Relaxed point defects in InTaSe2 (P-6m2)

Each is one defect in a periodic cell, named by the atoms that it adds and removes. Nearby atoms may have rearranged, and its site needn't be the most stable one. Unless it was free, the lattice is the bulk crystal's, which may come from another functional.

One In vacancy (In11Se24Ta12), relaxed in r2SCAN+rVV10:
47
Lattice="6.8921 0 -8.63 -3.4461 5.9687 -8.63 3.4461 5.9687 8.63" pbc="T T T"
Se 3.449 5.979 -14.632
Ta 1.733 4.976 -12.953
Ta 5.16 4.969 -12.945
Se 5.179 2.982 -11.258
Se 0.006 5.968 -11.285
Se 3.445 5.974 -11.279
Se 5.165 8.95 -11.279
In 3.599 1.955 -8.626
In 1.85 4.901 -8.63
In 5.276 4.859 -8.634
In -1.769 5.124 -8.626
In 3.446 7.958 -8.618
Se 1.719 2.983 -5.981
Se 5.176 2.977 -6.002
Se 0.004 5.964 -5.975
Se 3.442 5.968 -5.984
Se 6.895 5.975 -5.975
Se 1.724 8.957 -5.984
Se 5.172 8.95 -5.984
Ta 0 1.99 -4.302
Ta 3.446 2 -4.315
Ta 6.892 1.99 -4.328
Ta 1.726 4.965 -4.307
Ta 5.166 4.965 -4.323
Ta -0.006 7.966 -4.323
Ta 3.446 7.958 -4.315
Ta 6.898 7.966 -4.307
Se -0.003 5.975 -2.655
Se 6.888 5.964 -2.655
Se 1.716 2.977 -2.628
Se 5.174 2.983 -2.649
Se 3.45 5.968 -2.646
Se 1.72 8.95 -2.646
Se 5.168 8.957 -2.646
In 3.293 1.955 -0.004
In 1.617 4.859 0.004
In 5.042 4.901 0
In 8.661 5.124 -0.004
In 3.446 7.958 -0.012
In 0 8.105 0
Se 1.713 2.982 2.628
Se 3.447 5.974 2.649
Se 1.727 8.95 2.649
Se 6.886 5.968 2.655
Ta 1.732 4.969 4.315
Ta 5.159 4.976 4.323
Se 3.443 5.979 6.002
